Relaxed crystal structures

Ca5GaSi2 (I4/mcm), relaxed in r2SCAN:
{"group": "I4/mcm", "cell": {"a": 7.713, "c": 14.936}, "sites": [["Ca", "4c", 0, 0, 0], ["Ca", "16l", 0.179, 0.679, 0.1395], ["Ga", "4a", 0, 0, 0.25], ["Si", "8h", 0.3898, 0.8898, 0]]}

Ca5InSi2 (I4/mcm), relaxed in r2SCAN:
{"group": "I4/mcm", "cell": {"a": 7.795, "c": 15.238}, "sites": [["Ca", "4c", 0, 0, 0], ["Ca", "16l", 0.1779, 0.6779, 0.1356], ["In", "4a", 0, 0, 0.25], ["Si", "8h", 0.3899, 0.8899, 0]]}

Ca5CdSi2 (I4/mcm), relaxed in r2SCAN:
{"group": "I4/mcm", "cell": {"a": 7.743, "c": 15.473}, "sites": [["Ca", "4c", 0, 0, 0], ["Ca", "16l", 0.1755, 0.6755, 0.1352], ["Cd", "4a", 0, 0, 0.25], ["Si", "8h", 0.389, 0.889, 0]]}

NaCa4SnSi2 (I4/mcm), relaxed in r2SCAN:
{"group": "I4/mcm", "cell": {"a": 7.722, "c": 15.244}, "sites": [["Na", "4c", 0, 0, 0], ["Ca", "16l", 0.1844, 0.6844, 0.1328], ["Sn", "4a", 0, 0, 0.25], ["Si", "8h", 0.3926, 0.8926, 0]]}

NaSr4SnSi2 (I4/mcm), relaxed in r2SCAN:
{"group": "I4/mcm", "cell": {"a": 8.137, "c": 16.167}, "sites": [["Na", "4c", 0, 0, 0], ["Sr", "16l", 0.1882, 0.6882, 0.1317], ["Sn", "4a", 0, 0, 0.25], ["Si", "8h", 0.3977, 0.8977, 0]]}

Ca5AlSi2 (I4/mcm), relaxed in r2SCAN:
{"group": "I4/mcm", "cell": {"a": 7.774, "c": 15.072}, "sites": [["Ca", "4c", 0, 0, 0], ["Ca", "16l", 0.1784, 0.6784, 0.1374], ["Al", "4a", 0, 0, 0.25], ["Si", "8h", 0.3901, 0.8901, 0]]}

Ca5TlSi2 (I4/mcm), relaxed in r2SCAN:
{"group": "I4/mcm", "cell": {"a": 7.77, "c": 15.259}, "sites": [["Ca", "4c", 0, 0, 0], ["Ca", "16l", 0.1777, 0.6777, 0.1359], ["Tl", "4a", 0, 0, 0.25], ["Si", "8h", 0.3895, 0.8895, 0]]}

Sr4CaGaSi2 (I4/mcm), relaxed in r2SCAN:
{"group": "I4/mcm", "cell": {"a": 8.007, "c": 16.254}, "sites": [["Ca", "4c", 0, 0, 0], ["Sr", "16l", 0.1793, 0.6793, 0.1361], ["Ga", "4a", 0, 0, 0.25], ["Si", "8h", 0.3908, 0.8908, 0]]}
